Relaxed structures: C2/m CuAl(10-1) on R-3m RbLuS2(10-11)

3 cells of CuAl(10-1) on 4 of RbLuS2(10-11), with [101] along [2-31-1]; the film is strained by +2.7% and −1.0% in the plane and −0.3% along its normal. The learned potential PET-MAD placed the film on the substrate, for up to three pairs of terminations. DFT then relaxed up to 6 Å on each side of the interface, with the rest of the substrate held and the rest of the film rigid, and the same atoms of each slab alone.

The strained slab of C2/m CuAl(10-1) alone (60 Al and 60 Cu atoms), relaxed in r2SCAN+rVV10:
120
Lattice="5.9229 7.6853 0 -9.8715 7.6853 0 0 0 25.92" pbc="T T F"
Cu 5.059 6.682 6.516
Cu 1.769 9.242 6.514
Cu -1.521 11.805 6.516
Al 3.528 4.696 6.935
Al 0.237 7.257 6.934
Al -3.053 9.82 6.934
Cu 2.654 6.976 7.234
Al 4.11 8.864 7.223
Cu -0.635 9.538 7.236
Al 0.821 11.426 7.221
Cu -3.926 12.1 7.235
Al -2.47 13.988 7.221
Cu 1.14 5.015 7.48
Cu -2.15 7.577 7.479
Cu -5.441 10.138 7.479
Cu -0.394 3.028 7.761
Cu -3.685 5.59 7.762
Cu -6.975 8.152 7.761
Al 2.009 2.728 8.08
Al -1.281 5.29 8.081
Al -4.571 7.852 8.08
Cu 0.436 0.69 8.321
Cu -2.854 3.252 8.324
Cu -6.144 5.813 8.322
Al 4.862 6.415 8.815
Al 1.567 8.98 8.813
Al -1.721 11.54 8.814
Al 2.087 6.249 9.475
Al -1.204 8.809 9.476
Al -4.494 11.371 9.475
Cu 0.504 4.196 9.739
Cu -2.786 6.758 9.739
Cu -6.077 9.32 9.739
Al -1.156 2.04 9.916
Al -4.447 4.601 9.916
Al -7.738 7.163 9.915
Cu 1.313 1.826 10.567
Cu -1.978 4.388 10.568
Cu -5.268 6.95 10.567
Al 2.767 3.717 10.709
Al -0.522 6.278 10.71
Al -3.813 8.84 10.71
Cu 5.735 7.569 10.809
Cu 2.445 10.13 10.808
Cu -0.846 12.692 10.809
Cu 4.193 5.575 10.991
Cu 0.903 8.136 10.991
Cu -2.388 10.698 10.991
Al 3.351 7.892 11.568
Al 0.06 10.454 11.568
Al -3.231 13.016 11.568
Cu 1.738 5.807 11.877
Cu -1.553 8.369 11.877
Cu -4.843 10.93 11.877
Al 0.176 3.757 12.083
Al -3.114 6.319 12.083
Al -6.404 8.881 12.083
Al 0.707 1.067 12.856
Al -2.583 3.628 12.856
Al -5.874 6.19 12.856
Cu 5.066 6.703 13.062
Cu 1.776 9.265 13.062
Cu -1.514 11.826 13.062
Al 3.465 4.63 13.37
Al 0.174 7.192 13.37
Al -3.116 9.754 13.37
Cu 2.629 6.949 14.039
Cu -0.661 9.511 14.039
Cu -3.952 12.073 14.039
Cu 1.093 4.97 14.137
Cu -2.197 7.532 14.137
Cu -5.488 10.094 14.137
Al 4.054 8.811 14.174
Al 0.764 11.373 14.174
Al -2.527 13.934 14.174
Cu -0.431 2.995 14.324
Cu -3.722 5.557 14.324
Cu -7.012 8.119 14.324
Al 2.05 2.795 14.958
Al -1.24 5.357 14.958
Al -4.531 7.919 14.958
Cu 0.389 0.639 15.201
Cu -2.901 3.2 15.201
Cu -6.192 5.762 15.201
Al 4.749 6.29 15.486
Al 1.459 8.851 15.486
Al -1.832 11.413 15.486
Al 1.972 6.11 16.203
Al -1.318 8.672 16.203
Al -4.608 11.234 16.203
Cu 0.455 4.139 16.454
Cu -2.836 6.701 16.454
Cu -6.126 9.263 16.454
Al -1.152 2.054 16.8
Al -4.442 4.616 16.8
Al -7.733 7.178 16.8
Cu 1.3 1.821 17.19
Cu -1.99 4.383 17.19
Cu -5.281 6.944 17.19
Cu 5.667 7.484 17.538
Cu 2.377 10.046 17.538
Cu -0.914 12.608 17.538
Cu 4.146 5.512 17.703
Cu 0.856 8.074 17.703
Cu -2.435 10.636 17.703
Al 2.688 3.62 17.884
Al -0.603 6.181 17.884
Al -3.893 8.743 17.884
Al 3.273 7.793 18.134
Al -0.018 10.355 18.134
Al -3.308 12.916 18.134
Cu 1.693 5.742 18.555
Cu -1.598 8.303 18.555
Cu -4.888 10.865 18.555
Al 0.124 3.703 18.94
Al -3.166 6.264 18.94
Al -6.457 8.826 18.94
Al 0.712 1.047 19.415
Al -2.579 3.608 19.415
Al -5.87 6.17 19.415
